Relaxed surfaces of SmMg16Al12 (I-43m)

Miller indices refer to the conventional cell with roughly a = 10.6 Å. A slab's termination, or an adsorbate's site, needn't be the most stable one. Unless it was free, the lattice is the bulk crystal's, which may come from another functional.

A (110) slab (12 Al, 16 Mg and 1 Sm atoms), relaxed in RPBE:
29
Lattice="9.226 0 0 -3.0753 8.6983 0 0 0 21.4332" pbc="T T F"
Mg 6.37 0.035 7.787
Mg -2.09 6.017 7.787
Mg 2.028 2.868 7.981
Al 4.832 4.336 7.969
Al 2.478 6.001 7.969
Mg 7.659 2.922 8.125
Mg 0.202 8.195 8.125
Mg 0.269 0.38 8.346
Al 4.806 1.94 9.298
Al 0.227 5.178 9.298
Al 4.786 6.768 9.374
Mg 7.33 0.879 10.717
Al 2.509 1.165 10.717
Al 0.262 2.754 10.717
Sm 3.05 4.313 10.717
Mg 6.448 4.315 10.717
Mg -1.614 7.204 10.717
Mg 1.919 7.518 10.717
Al 4.806 1.94 12.135
Al 0.227 5.178 12.135
Al 4.786 6.768 12.059
Mg 0.269 0.38 13.087
Mg 7.659 2.922 13.309
Mg 0.202 8.195 13.309
Mg 2.028 2.868 13.452
Al 4.832 4.336 13.464
Al 2.478 6.001 13.464
Mg 6.37 0.035 13.646
Mg -2.09 6.017 13.646

A (110) slab with H added as an adsorbate (12 Al, 1 H, 16 Mg and 1 Sm atoms), relaxed in RPBE with the first 18 atoms held:
30
Lattice="9.226 0 0 -3.0753 8.6983 0 0 0 21.4332" pbc="T T F"
Mg 6.37 0.035 6.537
Mg -2.09 6.017 6.537
Mg 2.028 2.868 6.731
Al 4.832 4.336 6.719
Al 2.478 6.001 6.719
Mg 7.659 2.922 6.875
Mg 0.202 8.195 6.875
Mg 0.269 0.38 7.096
Al 4.806 1.94 8.048
Al 0.227 5.178 8.048
Al 4.786 6.768 8.124
Mg 7.33 0.879 9.467
Al 2.509 1.165 9.467
Al 0.262 2.754 9.467
Sm 3.05 4.313 9.467
Mg 6.448 4.315 9.467
Mg -1.614 7.204 9.467
Mg 1.919 7.518 9.467
Al 4.781 6.804 10.815
Al 4.832 1.939 10.875
Al 0.222 5.18 10.913
Mg 0.226 0.412 11.905
Mg 7.607 2.914 12.038
Mg 0.165 8.216 12.068
Mg 2.095 2.82 12.195
Al 4.825 4.337 12.206
Al 2.484 6.001 12.204
Mg 6.345 0.033 12.404
Mg -2.096 6.018 12.39
H 7.816 1.176 13.061

A (110) slab with H added as an adsorbate (12 Al, 1 H, 16 Mg and 1 Sm atoms), relaxed in RPBE with the first 18 atoms held:
30
Lattice="9.226 0 0 -3.0753 8.6983 0 0 0 21.4332" pbc="T T F"
Mg 6.37 0.035 6.537
Mg -2.09 6.017 6.537
Mg 2.028 2.868 6.731
Al 4.832 4.336 6.719
Al 2.478 6.001 6.719
Mg 7.659 2.922 6.875
Mg 0.202 8.195 6.875
Mg 0.269 0.38 7.096
Al 4.806 1.94 8.048
Al 0.227 5.178 8.048
Al 4.786 6.768 8.124
Mg 7.33 0.879 9.467
Al 2.509 1.165 9.467
Al 0.262 2.754 9.467
Sm 3.05 4.313 9.467
Mg 6.448 4.315 9.467
Mg -1.614 7.204 9.467
Mg 1.919 7.518 9.467
Al 4.812 6.81 10.79
Al 4.799 1.944 10.89
Al 0.231 5.169 10.896
Mg 0.339 0.488 11.797
Mg 7.535 2.959 12.028
Mg 0.271 8.102 12.025
Mg 2.119 3.005 12.212
Al 4.855 4.392 12.183
Al 2.517 6.046 12.184
Mg 6.419 0.08 12.399
Mg -2.068 6.076 12.396
H 1.266 1.636 13.096
